Relaxed structures: Fd-3m YNi2(100) on Im-3m W(100)

2 cells of YNi2(100) on 5 of W(100), with [010] along [02-1]; the film is strained by −0.5% and −0.5% in the plane and +0.6% along its normal. The learned potential PET-MAD placed the film on the substrate, for up to three pairs of terminations. DFT then relaxed up to 6 Å on each side of the interface, with the rest of the substrate held and the rest of the film rigid, and the same atoms of each slab alone.

The interface (28 Ni, 40 W and 14 Y atoms), relaxed in r2SCAN+rVV10:
82
Lattice="3.1589 6.3177 0 -6.3177 3.1589 0 0 0 38.4" pbc="T T F"
W -1.573 1.579 7.221
W -4.732 4.738 7.221
W -1.573 4.738 7.221
W 1.586 4.738 7.221
W -1.573 7.897 7.221
W -6.315 3.159 8.616
W -3.156 3.159 8.616
W 0.002 3.159 8.616
W -3.156 6.318 8.616
W 0.002 6.318 8.616
W -1.579 1.58 10.266
W -4.738 4.738 10.266
W -1.579 4.738 10.266
W 1.58 4.738 10.266
W -1.579 7.897 10.266
W 0 0 11.81
W -3.159 3.159 11.81
W 0 3.159 11.81
W -3.159 6.318 11.81
W 0 6.318 11.81
W -1.575 1.582 13.398
W -4.737 4.733 13.405
W -1.576 4.742 13.4
W 1.574 4.74 13.405
W -1.579 7.901 13.402
W -3.15 3.164 14.976
W 0 3.159 14.994
W -3.168 6.322 14.991
W -0.003 6.328 14.975
W 3.148 6.321 14.984
W -1.598 7.936 16.538
W -1.561 1.593 16.612
W -4.73 4.702 16.567
W 1.543 4.745 16.582
W -1.553 4.762 16.557
W -3.064 3.232 18.102
W -3.232 6.297 18.07
W -0.093 6.415 18.079
W 0.132 3.13 18.206
W 3.112 6.232 18.158
Ni -1.48 8.009 19.261
Ni -4.718 4.446 19.416
Ni -1.474 4.714 19.397
Ni 1.201 5.024 19.468
Y -1.591 1.641 20.137
Y -3.434 6.643 20.812
Ni -0.611 6.268 21.136
Ni 0.076 3.779 21.262
Ni -1.505 8.642 21.459
Ni -5.474 4.632 21.584
Y -2.644 4.009 21.974
Y 1.993 5.895 22.344
Ni 0.063 7.782 23.137
Ni -0.748 2.296 23.177
Ni -4.716 6.249 23.212
Ni -2.27 7.006 23.192
Y -0.434 5.019 23.955
Y -5.006 3.486 24.054
Ni -2.315 3.07 24.936
Ni -3.104 5.439 24.939
Ni 1.634 7.019 24.939
Ni -3.894 7.808 24.936
Y 0.448 2.676 25.831
Y -1.131 7.414 25.831
Ni -3.9 3.86 26.717
Ni -1.526 4.651 26.715
Ni 0.838 5.439 26.717
Ni -3.105 9.389 26.715
Y -1.92 1.888 27.577
Y -3.5 6.626 27.577
Ni 0.044 3.884 28.533
Ni -5.469 4.63 28.533
Ni -0.731 6.209 28.533
Ni -1.535 8.622 28.533
Y -2.713 4.256 29.324
Y 2.025 5.835 29.324
Ni -0.758 2.276 30.183
Ni -4.676 6.236 30.182
Ni -2.337 7.015 30.183
Ni 0.063 7.816 30.182
Y -5.081 3.462 31.234
Y -0.343 5.041 31.234

The strained slab of Fd-3m YNi2(100) alone (28 Ni and 14 Y atoms), relaxed in r2SCAN+rVV10:
42
Lattice="3.1589 6.3177 0 -6.3177 3.1589 0 0 0 25.6" pbc="T T F"
Ni -3.92 3.881 7.093
Ni -1.525 4.672 7.093
Ni 0.82 5.453 7.093
Ni -3.106 9.417 7.093
Y -1.97 1.895 7.303
Y -3.475 6.658 7.302
Ni 0.055 3.842 8.674
Ni -5.5 4.71 8.674
Ni -0.76 6.286 8.674
Ni -1.526 8.585 8.674
Y -2.722 4.277 9.442
Y 2.016 5.856 9.442
Ni -0.74 2.305 10.412
Ni -4.705 6.248 10.412
Ni -2.32 7.043 10.41
Ni 0.034 7.828 10.41
Y -5.092 3.488 11.287
Y -0.353 5.066 11.287
Ni -2.328 3.091 12.185
Ni -3.117 5.461 12.187
Ni 1.621 7.041 12.187
Ni -3.907 7.83 12.185
Y 0.435 2.698 13.08
Y -1.144 7.436 13.08
Ni -3.913 3.881 13.966
Ni -1.539 4.673 13.964
Ni 0.825 5.461 13.966
Ni -3.118 9.411 13.964
Y -1.934 1.91 14.826
Y -3.513 6.648 14.826
Ni 0.031 3.905 15.782
Ni -5.482 4.652 15.782
Ni -0.744 6.231 15.782
Ni -1.548 8.644 15.782
Y -2.726 4.278 16.573
Y 2.012 5.857 16.573
Ni -0.771 2.298 17.432
Ni -4.689 6.258 17.431
Ni -2.35 7.037 17.432
Ni 0.049 7.838 17.431
Y -5.094 3.484 18.483
Y -0.356 5.063 18.483

The interface (28 Ni, 40 W and 14 Y atoms), relaxed in r2SCAN+rVV10:
82
Lattice="3.1589 6.3177 0 -6.3177 3.1589 0 0 0 38.4" pbc="T T F"
W -1.573 1.579 7.346
W -4.732 4.738 7.346
W -1.573 4.738 7.346
W 1.586 4.738 7.346
W -1.573 7.897 7.346
W -6.315 3.159 8.741
W -3.156 3.159 8.741
W 0.002 3.159 8.741
W -3.156 6.318 8.741
W 0.002 6.318 8.741
W -1.579 1.58 10.392
W -4.738 4.738 10.392
W -1.579 4.738 10.392
W 1.58 4.738 10.392
W -1.579 7.897 10.392
W 0 0 11.935
W -3.159 3.159 11.935
W 0 3.159 11.935
W -3.159 6.318 11.935
W 0 6.318 11.935
W -1.587 1.579 13.536
W -4.75 4.741 13.539
W -1.579 4.739 13.493
W 1.592 4.737 13.539
W -1.57 7.898 13.536
W -6.316 3.158 15.144
W -3.192 3.159 15.099
W -0.02 3.153 15.087
W -3.136 6.323 15.086
W 0.033 6.316 15.101
W -1.584 4.737 16.513
W 1.695 4.613 16.705
W -4.842 4.86 16.708
W -1.638 1.554 16.752
W -1.519 7.925 16.755
W -3.406 3.565 18.238
W 0.248 5.898 18.228
W -0.715 3.329 18.443
W 0.005 0.036 18.455
W -2.389 6.13 18.475
Y -4.717 6.302 19.714
Y -3.084 1.573 20.052
Ni -5.029 3.522 20.564
Ni -2.688 4.31 20.598
Ni -0.396 5.135 20.602
Ni 1.949 5.912 20.575
Y -0.646 2.331 21.587
Y -2.417 7.116 21.562
Ni 1.193 4.338 22.44
Ni -4.262 5.096 22.436
Ni -3.494 2.76 22.492
Ni 0.426 6.677 22.492
Y -1.538 4.725 23.325
Y -3.114 9.452 23.314
Ni -1.923 1.945 24.236
Ni 0.447 2.735 24.226
Ni -3.518 6.7 24.221
Ni -1.144 7.493 24.233
Y -3.909 3.932 25.145
Y 0.839 5.506 25.145
Ni -0.349 1.164 26.018
Ni -1.139 3.533 26.016
Ni -1.929 5.902 26.018
Ni -2.719 8.271 26.016
Y -3.115 1.56 26.914
Y -4.695 6.298 26.914
Ni -5.107 3.528 27.793
Ni -2.704 4.329 27.792
Ni -0.369 5.107 27.793
Ni 2.034 5.908 27.792
Y -0.745 2.349 28.709
Y -2.324 7.087 28.709
Ni -3.516 2.768 29.498
Ni 1.222 4.348 29.498
Ni -4.288 5.088 29.497
Ni 0.45 6.667 29.497
Y -6.272 3.139 30.783
Y -1.533 4.718 30.783
Ni -1.913 1.959 31.086
Ni 0.43 2.738 31.086
Ni -3.492 6.697 31.086
Ni -1.149 7.476 31.086

The strained slab of Fd-3m YNi2(100) alone (28 Ni and 14 Y atoms), relaxed in r2SCAN+rVV10:
42
Lattice="3.1589 6.3177 0 -6.3177 3.1589 0 0 0 25.6" pbc="T T F"
Y -3.33 3.541 6.378
Y -4.645 6.471 7.703
Ni -5.061 3.682 8.356
Ni -2.739 4.515 8.505
Ni -0.319 4.898 8.538
Ni 2.122 5.797 8.514
Y -1.484 7.288 8.493
Y -1.13 2.189 8.997
Ni -3.499 2.784 10.208
Ni -4.388 5.159 10.204
Ni 0.475 6.643 10.225
Ni 1.215 4.267 10.254
Y -1.574 4.839 10.948
Y -3.043 9.269 10.878
Ni -1.905 1.957 11.941
Ni 0.394 2.712 11.944
Ni -3.529 6.666 11.995
Ni -1.124 7.477 11.956
Y -3.92 3.927 12.823
Y 0.854 5.504 12.837
Ni -0.341 1.163 13.723
Ni -1.131 3.531 13.72
Ni -1.92 5.901 13.723
Ni -2.71 8.269 13.72
Y -3.107 1.558 14.618
Y -4.686 6.296 14.618
Ni -5.099 3.526 15.497
Ni -2.696 4.327 15.497
Ni -0.36 5.106 15.497
Ni 2.043 5.906 15.497
Y -0.737 2.348 16.413
Y -2.316 7.086 16.413
Ni -3.508 2.767 17.202
Ni 1.23 4.346 17.202
Ni -4.28 5.086 17.202
Ni 0.458 6.665 17.202
Y -6.263 3.137 18.488
Y -1.525 4.717 18.488
Ni -1.904 1.958 18.79
Ni 0.438 2.736 18.79
Ni -3.484 6.696 18.79
Ni -1.141 7.474 18.79
